Relaxed structures from a DFT study of the Ga vacancy at the threading mixed (a+c) dislocation in GaN (P63mc)

They can include metastable forms and reference structures, such as a clean host or a free molecule. Learned potentials proposed many of the starting structures, and made any amorphous part.

The defect in the dipole's cell (Ga335N336, charge +2, net moment 1 μB), relaxed in r2SCAN:
671
Lattice="19.2073 -19.3712 2.4399 18.9034 19.3712 -3.2153 0 0 10.3674" pbc="T T T"
N 16.96 11.986 -1.865
N 24.874 9.226 -1.85
N 23.345 11.991 -1.777
N 15.478 14.832 -1.818
N 21.729 9.21 -1.746
N 20.176 11.98 -1.75
N 18.726 14.764 -1.666
Ga 13.68 10.152 -1.55
N 21.921 14.761 -1.639
N 20.621 17.535 -1.451
N 17.445 17.568 -1.468
Ga 15.304 7.283 -1.376
Ga 28.12 7.433 -1.446
Ga 16.9 10.11 -1.269
Ga 26.466 10.167 -1.34
Ga 15.342 12.934 -1.319
Ga 23.31 10.162 -1.15
Ga 24.94 12.922 -1.175
Ga 18.562 7.346 -1.122
Ga 24.951 7.431 -1.13
Ga 20.123 10.131 -1.133
Ga 18.576 12.895 -1.128
Ga 21.776 12.909 -1.083
Ga 26.758 4.747 -0.997
Ga 21.78 7.389 -1.047
Ga 17.152 15.693 -1.014
Ga 20.369 4.613 -0.881
Ga 23.574 4.653 -0.88
Ga 20.356 15.672 -0.948
Ga 35.306 0.992 -0.684
Ga 28.66 2.097 -0.69
Ga 19.076 18.451 -0.741
Ga 32.174 1.282 -0.606
Ga 19.156 1.824 -0.604
Ga 22.322 1.866 -0.59
Ga 25.494 1.915 -0.617
N 32.273 4.846 -0.647
Ga 30.333 -0.55 -0.497
Ga 21.067 -0.927 -0.279
Ga 24.23 -0.891 -0.289
Ga 27.378 -0.813 -0.302
Ga 33.919 3.827 -0.268
N 7.06 4.639 -0.297
Ga 12.853 0.545 -0.131
N 10.345 4.573 -0.121
N 8.852 7.39 -0.073
Ga 26.218 -3.643 0.038
Ga 9.876 0.85 0.021
Ga 3.55 0.926 0.025
Ga 6.72 0.92 0.023
N 31.316 -4.403 0.131
N 10.521 10.197 0.097
Ga 5.419 3.698 0.239
N 12.119 7.316 0.218
Ga 16.798 -3.79 0.307
Ga 29.492 -3.585 0.259
Ga 8.64 3.667 0.318
N 13.72 4.403 0.404
Ga 7.196 6.465 0.437
N 13.725 10.168 0.423
N 28.022 7.431 0.506
Ga 11.922 3.576 0.55
Ga 10.422 6.408 0.633
N 15.339 7.274 0.597
N 26.419 10.176 0.604
N 15.377 12.957 0.648
Ga 31.277 -6.311 0.73
N 12.206 -4.756 0.717
N 16.925 10.114 0.697
Ga 15.405 -6.569 0.813
N 18.584 7.324 0.841
N 24.936 7.407 0.821
N 20.127 10.129 0.825
N 23.295 10.161 0.801
N 18.576 12.911 0.832
N 24.898 12.945 0.773
N 10.647 -7.425 0.887
N 17.15 4.501 0.942
N 21.787 7.371 0.908
Ga 12.081 9.194 0.865
N 21.754 12.925 0.871
N 17.13 15.721 0.947
N 33.48 -1.673 0.986
N 26.677 4.694 0.95
Ga 13.675 6.282 1.018
Ga 29.677 6.735 0.972
N 20.321 15.702 1.008
N 20.392 4.579 1.079
N 23.563 4.625 1.074
Ga 28.031 9.297 1.088
Ga 13.698 12.039 1.074
Ga 13.85 -4.039 1.173
Ga 33.122 -3.56 1.235
N 29.988 4.59 1.219
Ga 15.281 9.165 1.193
N 19.03 18.491 1.213
N 7.559 -7.392 1.253
Ga 12.281 -6.56 1.326
N 9.224 -4.657 1.265
N 35.327 1.03 1.274
N 32.191 1.329 1.341
N 25.525 1.886 1.35
N 28.645 1.969 1.262
N 30.29 -0.58 1.448
N 16.024 1.633 1.357
N 19.187 1.78 1.355
N 22.357 1.836 1.368
Ga 16.962 6.396 1.417
Ga 26.526 6.54 1.432
Ga 18.517 9.195 1.417
Ga 24.887 9.257 1.387
Ga 16.938 11.972 1.351
Ga 15.454 14.784 1.393
Ga 10.71 -9.213 1.516
N 6.159 -4.607 1.496
Ga 21.723 9.228 1.483
Ga 20.16 11.976 1.476
Ga 23.342 11.998 1.455
N 11.199 -1.974 1.556
Ga 15.622 3.505 1.598
Ga 20.203 6.45 1.578
Ga 23.385 6.486 1.577
Ga 18.702 14.741 1.555
Ga 21.9 14.749 1.59
N 4.888 -1.83 1.747
N 8.052 -1.843 1.675
N 14.766 -1.366 1.698
N 17.914 -1.056 1.725
N 21.094 -0.964 1.678
N 24.257 -0.923 1.667
N 27.378 -0.879 1.652
Ga 35.139 -0.861 1.711
Ga 28.041 3.663 1.685
N 34.031 3.883 1.667
Ga 9.165 -6.487 1.786
Ga 10.829 -3.808 1.843
N 12.837 0.575 1.799
Ga 18.826 3.651 1.765
Ga 22.011 3.697 1.812
Ga 25.129 3.734 1.772
N 30.859 4.058 1.8
Ga 17.423 17.527 1.757
Ga 20.594 17.513 1.776
Ga 32.128 -0.614 1.871
N 19.879 -3.75 2.017
N 23.038 -3.714 1.952
N 26.243 -3.687 2
N 3.577 0.945 1.98
N 6.746 0.945 1.978
N 9.892 0.889 1.973
Ga 30.317 1.316 2.026
Ga 33.831 2.005 2.048
N 19.836 -14.726 2.14
N 23.034 -14.728 2.093
Ga 7.762 -3.697 2.13
Ga 17.68 0.829 2.113
Ga 20.816 0.907 2.103
Ga 23.973 0.942 2.097
Ga 27.134 0.962 2.077
N 21.601 -11.987 2.233
N 24.809 -11.975 2.231
N 23.256 -9.232 2.241
N 21.619 -6.491 2.176
N 24.813 -6.468 2.168
N 16.776 -3.877 2.244
Ga 4.626 -3.687 2.248
N 29.509 -3.582 2.205
Ga 14.658 0.58 2.247
N 5.446 3.723 2.197
N 16.651 -14.667 2.296
N 20.076 -9.252 2.326
N 26.479 -9.207 2.311
N 28.055 -6.413 2.327
N 8.672 3.702 2.28
N 18.433 -11.975 2.37
N 18.469 -6.539 2.352
Ga 19.56 -1.886 2.444
Ga 22.72 -1.847 2.401
Ga 25.876 -1.82 2.411
Ga 29.044 -1.71 2.386
Ga 12.877 -1.387 2.399
Ga 9.699 -0.993 2.377
Ga 6.512 -0.923 2.439
N 7.219 6.487 2.397
Ga 19.584 -18.444 2.483
Ga 16.396 -2.03 2.528
Ga 3.338 -0.92 2.469
N 11.954 3.598 2.508
N 16.918 -9.256 2.578
Ga 32.648 4.759 2.614
N 10.459 6.429 2.599
Ga 21.431 -15.682 2.682
N 15.272 -11.933 2.667
N 31.342 -6.307 2.707
Ga 21.492 -4.629 2.686
Ga 24.666 -4.6 2.674
Ga 11.56 1.704 2.707
Ga 2.028 1.848 2.697
Ga 8.376 1.822 2.712
Ga 5.199 1.854 2.689
Ga 18.246 -15.67 2.764
Ga 23.2 -12.911 2.822
Ga 23.231 -7.381 2.832
N 15.34 -6.548 2.751
Ga 18.39 -4.684 2.846
Ga 27.925 -4.521 2.808
N 12.117 9.19 2.838
Ga 20.028 -12.924 2.888
Ga 21.681 -10.161 2.907
Ga 24.863 -10.134 2.895
Ga 20.082 -7.415 2.928
Ga 26.437 -7.342 2.898
Ga 7.083 4.614 2.924
N 29.526 6.601 2.893
Ga 28.078 -10.123 3.029
N 13.78 -9.215 2.982
N 13.73 -3.772 2.993
N 13.74 6.294 2.997
N 27.965 9.283 3.031
N 13.72 12.055 3.047
Ga 16.885 -12.891 3.081
Ga 18.534 -10.168 3.072
Ga 29.677 -7.289 3.141
Ga 10.351 4.531 3.092
Ga 8.841 7.373 3.144
N 12.177 -11.838 3.193
Ga 16.965 -7.438 3.208
N 33.112 -3.543 3.193
N 15.313 9.164 3.165
N 12.212 -6.512 3.266
Ga 15.322 -4.707 3.316
N 24.863 9.233 3.334
Ga 10.486 10.181 3.309
N 16.959 11.985 3.318
Ga 15.398 -10.145 3.395
Ga 31.368 -4.451 3.366
N 16.991 6.376 3.383
N 26.478 6.485 3.382
Ga 12.078 7.29 3.427
N 18.535 9.189 3.379
N 21.722 9.212 3.437
N 20.174 11.98 3.434
N 23.341 11.995 3.406
N 15.481 14.827 3.364
Ga 13.764 -12.855 3.456
N 10.634 -9.186 3.457
N 15.553 3.519 3.534
N 20.198 6.424 3.535
N 23.358 6.447 3.529
N 18.727 14.763 3.518
N 21.92 14.762 3.545
N 28.081 3.73 3.56
Ga 13.762 4.417 3.642
Ga 13.679 10.151 3.633
Ga 13.845 -7.416 3.652
N 9.101 -6.451 3.728
N 35.09 -0.823 3.663
N 18.786 3.621 3.724
N 25.077 3.679 3.724
N 20.621 17.534 3.733
N 17.444 17.564 3.715
N 10.733 -3.729 3.778
N 32.063 -0.585 3.809
N 21.965 3.655 3.768
Ga 15.3 7.283 3.808
Ga 27.995 7.563 3.791
Ga 12.281 -10.045 3.868
Ga 29.292 5.062 3.865
Ga 16.897 10.11 3.915
Ga 26.437 10.204 3.852
Ga 15.342 12.932 3.864
Ga 12.353 -4.705 3.963
N 27.116 0.979 4.032
N 30.335 1.48 3.981
N 33.841 2.078 3.987
Ga 23.298 10.168 4.035
Ga 24.931 12.935 4.01
Ga 10.709 -7.383 4.132
N 7.695 -3.652 4.076
N 17.634 0.79 4.062
N 20.77 0.86 4.056
N 23.927 0.895 4.051
Ga 18.555 7.348 4.062
Ga 21.761 7.392 4.138
Ga 24.906 7.442 4.058
Ga 20.117 10.133 4.052
Ga 18.574 12.895 4.056
Ga 21.772 12.911 4.101
N 4.575 -3.652 4.199
Ga 33.458 -1.756 4.204
N 14.623 0.552 4.18
Ga 17.093 4.553 4.155
Ga 17.152 15.691 4.17
Ga 20.355 15.672 4.236
N 28.98 -1.741 4.331
N 12.827 -1.322 4.336
N 9.641 -0.945 4.336
Ga 20.342 4.613 4.305
Ga 23.498 4.652 4.322
Ga 26.545 4.724 4.252
N 19.607 -18.419 4.439
N 19.513 -1.938 4.399
N 22.675 -1.894 4.356
N 25.841 -1.852 4.365
N 3.287 -0.881 4.423
N 6.454 -0.879 4.394
Ga 19.075 18.45 4.442
Ga 7.579 -7.372 4.49
Ga 9.251 -4.671 4.508
N 16.395 -2.108 4.478
Ga 35.342 0.962 4.505
N 32.442 4.719 4.534
N 21.456 -15.658 4.635
N 21.445 -4.667 4.638
N 24.645 -4.625 4.633
Ga 32.253 1.211 4.556
Ga 15.994 1.713 4.578
Ga 19.15 1.822 4.579
N 1.983 1.888 4.65
N 5.156 1.892 4.644
Ga 22.309 1.86 4.595
Ga 25.465 1.894 4.576
Ga 28.608 2.067 4.55
N 18.281 -15.64 4.713
Ga 6.149 -4.613 4.73
Ga 30.333 -0.523 4.73
N 11.5 1.784 4.665
N 8.338 1.869 4.668
N 20.024 -12.903 4.838
N 23.211 -12.892 4.776
N 23.214 -7.392 4.787
N 18.315 -4.739 4.791
N 27.923 -4.553 4.778
Ga 11.147 -2.057 4.79
N 21.668 -10.155 4.858
N 24.87 -10.126 4.853
N 20.038 -7.432 4.875
N 26.444 -7.349 4.861
Ga 8.019 -1.871 4.902
Ga 14.738 -1.278 4.936
Ga 17.889 -0.995 4.947
Ga 21.063 -0.932 4.906
Ga 24.222 -0.903 4.898
Ga 27.364 -0.83 4.898
Ga 34.129 3.774 4.898
N 7.065 4.64 4.886
N 16.867 -12.856 5.025
N 18.499 -10.163 5.016
N 28.104 -10.118 4.995
Ga 4.859 -1.848 4.975
N 29.714 -7.298 5.115
Ga 12.852 0.545 5.052
N 10.346 4.574 5.063
N 8.854 7.391 5.111
Ga 18.074 -17.507 5.186
N 16.893 -7.465 5.151
Ga 19.864 -3.714 5.249
Ga 23.011 -3.688 5.179
Ga 26.214 -3.65 5.225
Ga 9.877 0.849 5.205
Ga 3.556 0.922 5.208
Ga 6.722 0.919 5.207
Ga 23.079 -14.753 5.32
N 15.338 -10.147 5.337
N 15.201 -4.799 5.253
N 31.315 -4.408 5.311
N 10.522 10.2 5.281
Ga 19.913 -14.758 5.368
N 13.702 -12.794 5.422
Ga 21.619 -6.469 5.408
Ga 24.796 -6.444 5.395
Ga 5.426 3.698 5.422
N 12.119 7.317 5.402
Ga 16.801 -14.703 5.507
Ga 21.638 -11.996 5.464
Ga 24.823 -11.983 5.457
Ga 23.265 -9.224 5.471
Ga 26.467 -9.203 5.533
Ga 28.021 -6.396 5.547
Ga 16.797 -3.792 5.491
Ga 29.499 -3.59 5.45
Ga 8.643 3.667 5.502
Ga 18.499 -11.991 5.606
Ga 20.108 -9.244 5.562
N 13.761 -7.459 5.591
Ga 18.494 -6.51 5.592
N 13.718 4.405 5.586
Ga 7.198 6.466 5.621
N 13.726 10.169 5.606
Ga 11.922 3.577 5.735
Ga 31.175 3.957 5.705
N 29.553 4.875 5.66
N 28.016 7.489 5.721
N 12.189 -10.105 5.804
Ga 16.977 -9.262 5.818
Ga 10.423 6.409 5.816
N 15.338 7.275 5.781
N 26.416 10.191 5.795
N 15.378 12.957 5.832
Ga 15.383 -11.959 5.897
Ga 31.277 -6.312 5.914
N 12.206 -4.749 5.901
N 16.925 10.114 5.881
Ga 15.401 -6.569 5.997
N 18.583 7.325 6.026
N 24.922 7.417 6
Ga 12.082 9.195 6.049
N 20.126 10.13 6.009
N 23.291 10.165 5.985
N 18.575 12.913 6.016
N 24.895 12.952 5.959
N 10.641 -7.409 6.071
N 17.149 4.501 6.126
N 21.785 7.371 6.093
N 21.753 12.928 6.055
N 17.13 15.726 6.132
Ga 13.851 -9.237 6.231
N 33.475 -1.686 6.163
N 26.663 4.691 6.184
Ga 13.675 6.282 6.202
Ga 29.663 6.688 6.21
N 20.32 15.705 6.192
N 20.391 4.579 6.266
N 23.564 4.623 6.272
Ga 28.03 9.318 6.302
Ga 13.699 12.041 6.257
N 7.549 -7.37 6.434
N 9.222 -4.649 6.448
Ga 13.85 -4.033 6.359
Ga 33.128 -3.565 6.422
Ga 15.281 9.165 6.377
N 19.03 18.497 6.396
Ga 12.292 -11.868 6.454
Ga 12.28 -6.553 6.511
N 35.349 1.018 6.461
N 32.269 1.26 6.474
N 16.023 1.633 6.54
N 19.185 1.78 6.538
N 25.515 1.883 6.526
N 28.658 2.075 6.488
Ga 16.938 11.972 6.536
N 30.288 -0.522 6.642
N 22.353 1.835 6.551
Ga 16.962 6.396 6.601
Ga 26.521 6.557 6.611
Ga 18.517 9.195 6.602
Ga 24.885 9.262 6.573
Ga 23.34 12.001 6.64
Ga 15.456 14.785 6.578
Ga 10.693 -9.191 6.702
N 6.155 -4.599 6.679
N 11.198 -1.971 6.74
Ga 21.723 9.228 6.668
Ga 20.159 11.977 6.66
Ga 18.702 14.744 6.739
N 27.379 -0.84 6.843
Ga 15.625 3.504 6.785
N 34.153 3.854 6.816
Ga 20.203 6.45 6.763
Ga 23.387 6.485 6.767
Ga 21.899 14.752 6.774
N 4.887 -1.827 6.93
N 8.051 -1.839 6.859
N 14.764 -1.368 6.882
N 17.912 -1.057 6.909
N 21.092 -0.965 6.863
N 24.253 -0.921 6.851
Ga 35.135 -0.865 6.894
Ga 28.29 3.899 6.855
Ga 17.422 17.538 6.94
Ga 9.16 -6.476 6.971
Ga 10.828 -3.804 7.028
N 12.837 0.576 6.982
Ga 18.828 3.651 6.951
Ga 22.017 3.697 7
Ga 25.165 3.733 6.972
Ga 20.592 17.517 6.96
N 18.032 -17.459 7.139
N 23.038 -3.713 7.135
Ga 32.12 -0.623 7.07
N 19.878 -3.751 7.2
N 26.246 -3.672 7.186
N 3.58 0.945 7.164
N 6.747 0.946 7.161
N 9.893 0.89 7.157
Ga 27.167 1.03 7.248
Ga 30.416 1.477 7.248
Ga 33.843 2.005 7.24
N 19.868 -14.724 7.317
N 23.046 -14.727 7.275
Ga 7.76 -3.692 7.315
Ga 17.68 0.829 7.297
Ga 20.816 0.907 7.286
Ga 23.978 0.945 7.28
N 16.74 -14.656 7.447
N 21.61 -11.984 7.415
N 24.813 -11.973 7.415
N 23.259 -9.229 7.425
N 21.62 -6.49 7.36
N 24.815 -6.462 7.353
N 16.775 -3.878 7.428
Ga 4.623 -3.682 7.432
N 29.51 -3.562 7.386
Ga 14.658 0.58 7.431
N 5.451 3.723 7.381
N 20.08 -9.25 7.509
N 26.481 -9.203 7.495
N 18.469 -6.54 7.535
N 28.057 -6.405 7.511
N 31.212 3.607 7.501
N 8.674 3.703 7.464
N 18.448 -11.972 7.551
Ga 19.56 -1.887 7.628
Ga 22.72 -1.846 7.585
Ga 25.883 -1.799 7.592
Ga 29.048 -1.678 7.558
Ga 12.875 -1.385 7.583
Ga 9.699 -0.991 7.561
Ga 6.511 -0.921 7.623
N 7.222 6.488 7.581
Ga 19.599 -18.452 7.668
Ga 16.395 -2.031 7.712
Ga 3.337 -0.919 7.653
N 11.956 3.598 7.692
N 15.299 -11.948 7.839
N 16.921 -9.26 7.76
Ga 32.759 4.697 7.843
N 10.461 6.43 7.783
Ga 18.304 -15.675 7.946
Ga 21.451 -15.683 7.866
N 15.341 -6.551 7.935
N 31.343 -6.303 7.892
Ga 21.493 -4.628 7.87
Ga 24.67 -4.592 7.857
Ga 11.56 1.704 7.891
Ga 2.031 1.848 7.881
Ga 8.377 1.823 7.896
Ga 5.2 1.855 7.873
Ga 23.206 -12.91 8.006
Ga 23.233 -7.378 8.016
Ga 18.39 -4.685 8.03
Ga 27.929 -4.508 7.991
N 12.119 9.191 8.022
Ga 20.042 -12.922 8.071
Ga 21.686 -10.158 8.091
Ga 24.865 -10.132 8.078
Ga 20.084 -7.414 8.112
Ga 26.439 -7.337 8.081
Ga 7.085 4.614 8.108
N 29.654 6.482 8.128
Ga 28.079 -10.121 8.213
N 13.786 -9.223 8.167
N 13.732 -3.774 8.179
N 13.743 6.294 8.181
N 28.003 9.224 8.239
N 13.72 12.056 8.231
Ga 16.917 -12.892 8.272
Ga 18.542 -10.167 8.255
Ga 29.678 -7.285 8.325
Ga 10.353 4.531 8.276
Ga 8.843 7.374 8.327
N 15.315 9.164 8.349
N 12.184 -11.866 8.372
Ga 16.966 -7.44 8.391
N 12.216 -6.513 8.45
N 33.119 -3.544 8.379
Ga 15.323 -4.711 8.5
N 26.512 6.494 8.547
Ga 10.487 10.182 8.492
Ga 15.406 -10.148 8.58
N 10.638 -9.188 8.64
Ga 31.375 -4.446 8.553
N 16.997 6.376 8.568
Ga 12.079 7.29 8.611
N 18.538 9.189 8.563
Ga 13.804 -12.82 8.651
N 15.561 3.519 8.721
Ga 30.24 4.687 8.74
N 20.21 6.425 8.72
N 23.385 6.45 8.717
Ga 13.847 -7.422 8.835
N 35.093 -0.81 8.848
Ga 13.767 4.418 8.828
N 9.104 -6.451 8.914
N 18.803 3.624 8.91
N 25.207 3.71 8.919
N 28.458 3.912 8.88
Ga 12.281 -10.067 9.042
N 10.735 -3.729 8.962
N 32.086 -0.579 9.008
N 22.012 3.664 8.956
Ga 12.354 -4.707 9.147
N 17.639 0.793 9.246
N 20.779 0.868 9.241
N 23.946 0.914 9.238
N 27.137 1.022 9.203
N 30.3 1.332 9.18
N 33.787 2.1 9.19
Ga 10.714 -7.386 9.316
N 7.696 -3.651 9.261
Ga 17.104 4.554 9.339
N 4.574 -3.648 9.384
Ga 33.469 -1.745 9.388
N 14.625 0.553 9.364
N 22.681 -1.886 9.54
N 25.849 -1.836 9.546
N 28.973 -1.769 9.513
N 12.827 -1.321 9.519
N 9.642 -0.944 9.52
N 19.617 -18.423 9.623
N 19.517 -1.935 9.582
N 3.286 -0.879 9.607
N 6.454 -0.878 9.578
Ga 7.577 -7.364 9.679
Ga 9.253 -4.67 9.693
N 16.397 -2.107 9.662
N 21.471 -15.659 9.82
N 21.448 -4.662 9.822
N 24.648 -4.618 9.816
Ga 15.997 1.713 9.762
N 11.499 1.784 9.849
N 1.974 1.889 9.834
N 5.152 1.893 9.828
N 18.321 -15.643 9.897
Ga 6.148 -4.609 9.916
N 8.337 1.869 9.852
N 20.038 -12.903 10.021
N 23.216 -12.892 9.96
N 21.673 -10.153 10.042
N 24.872 -10.126 10.036
N 23.216 -7.389 9.97
N 26.444 -7.349 10.045
N 18.317 -4.737 9.975
N 27.921 -4.557 9.961
Ga 11.147 -2.056 9.973
N 20.042 -7.43 10.059
Ga 8.019 -1.87 10.086
Ga 14.739 -1.278 10.12
Ga 17.892 -0.993 10.131
N 16.897 -12.862 10.214
N 18.508 -10.161 10.199
N 28.105 -10.117 10.179
Ga 4.858 -1.845 10.159
N 16.898 -7.464 10.334
N 29.715 -7.297 10.299
Ga 18.083 -17.509 10.369
N 15.204 -4.799 10.437
Ga 19.866 -3.711 10.433
Ga 23.014 -3.683 10.362
Ga 23.085 -14.752 10.505
N 15.354 -10.151 10.519
Ga 19.93 -14.757 10.557
N 13.769 -12.828 10.569
Ga 21.645 -11.994 10.649
Ga 24.825 -11.982 10.641
Ga 21.622 -6.466 10.592
Ga 24.799 -6.44 10.578
Ga 16.843 -14.71 10.715
Ga 20.113 -9.241 10.746
Ga 23.268 -9.221 10.654
Ga 26.468 -9.202 10.717
Ga 28.02 -6.396 10.729
Ga 18.514 -11.988 10.792
N 13.768 -7.46 10.774
Ga 18.496 -6.507 10.776
N 12.215 -10.114 10.98
Ga 16.985 -9.26 11.002
Ga 15.402 -11.967 11.087
Ga 13.864 -9.24 11.409
Ga 12.342 -11.888 11.605
N 18.013 -17.454 12.322
